Relaxed point defects in BeP2 (C2/c)

Each is one defect in a periodic cell, named by the atoms that it adds and removes. Nearby atoms may have rearranged, and its site needn't be the most stable one. Unless it was free, the lattice is the bulk crystal's, which may come from another functional.

Sb in place of one P atom (Be48P95Sb), loosely relaxed in r2SCAN:
144
Lattice="2.5057 10.0401 -7.5166 -10.0407 10.0401 -0.0021 12.5553 5.0201 7.5198" pbc="T T T"
P -0.612 13.148 -5.682
P -5.604 18.196 -5.663
P 1.881 10.708 -5.638
P -3.14 15.732 -5.649
P 0.643 6.909 -4.361
P 3.135 9.398 -4.394
P -4.381 11.931 -4.36
P 5.68 11.915 -4.358
P -1.886 14.422 -4.41
Be -1.87 9.438 -4.299
Be 0.618 11.926 -4.343
Be -6.892 14.455 -4.305
Be -4.399 16.937 -4.34
Be -1.887 19.497 -4.297
Be 3.285 14.326 -4.166
P 0.516 17.075 -4.249
Be 1.903 8.169 -3.19
Be 4.385 10.646 -3.203
Be -3.117 13.195 -3.193
Be 6.925 13.19 -3.175
Be -0.68 15.682 -3.181
Be 1.894 18.247 -3.154
P -0.621 10.71 -3.139
P 1.886 13.142 -3.121
P -5.622 15.703 -3.141
P 4.433 15.696 -3.084
P -3.152 18.194 -3.15
P -0.621 20.729 -3.109
P 0.62 4.441 -1.875
P -1.838 6.901 -1.9
P 3.119 6.902 -1.883
P 0.621 9.391 -1.904
P -4.393 9.459 -1.878
P 5.65 9.458 -1.871
P -6.862 11.929 -1.899
P -1.924 11.937 -1.863
P 3.184 11.901 -1.866
P -4.392 14.389 -1.879
P 0.631 14.484 -1.881
P 10.666 14.475 -1.877
P -1.864 16.94 -1.87
P 3.091 16.944 -1.853
P 8.202 16.947 -1.898
P 5.643 19.496 -1.877
P 3.184 21.97 -1.896
P 8.117 11.93 -1.846
P 5.676 14.397 -1.844
P 0.636 19.437 -1.847
P -3.18 5.659 -0.67
P -0.631 3.098 -0.637
Be 1.935 5.641 -0.579
P -5.637 8.154 -0.609
Be -0.64 8.204 -0.601
P 4.408 8.153 -0.603
P -8.166 10.688 -0.637
Be -3.12 10.655 -0.553
P 1.869 10.667 -0.621
Be -5.668 13.191 -0.568
P -0.61 13.181 -0.606
Be 4.384 13.188 -0.561
P 9.429 13.179 -0.594
P -3.165 15.702 -0.615
P 6.919 15.712 -0.611
Be 11.933 15.663 -0.551
Be -0.644 18.211 -0.566
P 4.404 18.195 -0.6
Be 9.393 18.208 -0.576
P 1.883 20.748 -0.612
Be 4.378 23.231 -0.57
Be 6.917 10.653 -0.541
Be 1.896 15.669 -0.544
Be 6.913 20.69 -0.55
Be -2.033 4.285 0.407
P 0.739 7.033 0.492
Be -6.915 9.434 0.546
Be -1.896 14.453 0.549
Be 0.638 1.873 0.575
P 3.141 4.381 0.649
Be -4.379 6.898 0.57
Be 5.652 6.895 0.585
P -1.879 9.402 0.639
Be 3.147 9.449 0.554
P 8.164 9.399 0.643
P -4.404 11.928 0.603
Be 0.641 11.912 0.571
P 5.644 11.935 0.614
Be 10.686 11.928 0.59
P 3.146 14.419 0.639
P 13.184 14.418 0.64
Be 8.153 14.452 0.563
P 0.614 16.947 0.605
Be 5.666 16.937 0.577
P 10.629 16.923 0.603
P 8.162 19.437 0.634
Be 3.127 19.477 0.555
P 5.635 21.969 0.604
P 1.86 3.111 1.916
Sb -0.627 5.504 1.881
P 4.391 5.691 1.891
P -3.225 8.204 1.901
P 1.975 8.198 1.865
P 6.857 8.157 1.902
P -5.64 10.62 1.879
P 4.401 10.633 1.873
P -0.628 10.714 1.881
P 9.413 10.715 1.884
P -3.09 13.173 1.859
P 1.84 13.171 1.894
P 6.955 13.182 1.864
P 11.884 13.184 1.913
P -0.626 15.642 1.876
P 9.405 15.63 1.891
P 4.396 15.733 1.881
P 1.927 18.196 1.859
P 6.861 18.199 1.904
P 4.399 20.666 1.881
P 5.647 4.377 3.127
P 0.626 9.401 3.121
P 10.664 9.399 3.124
P 5.646 14.422 3.126
Be 3.122 6.893 3.194
P 8.172 6.906 3.15
Be 5.649 9.432 3.203
Be -1.899 11.912 3.192
P 3.154 11.93 3.152
Be 8.144 11.918 3.192
Be 0.64 14.44 3.201
Be 3.124 16.934 3.187
Be 6.895 5.629 4.308
Be 9.428 8.165 4.322
Be 11.915 10.649 4.306
Be 1.873 10.651 4.307
Be 4.411 13.191 4.327
Be 6.894 15.673 4.311
P 4.379 8.152 4.365
P 6.89 10.69 4.374
P -0.64 13.17 4.364
P 9.407 13.174 4.369
P 1.896 15.684 4.374
P 4.378 18.198 4.368
P 10.626 6.878 5.629
P 8.135 9.376 5.609
P 3.144 14.389 5.637
P 5.601 11.929 5.655
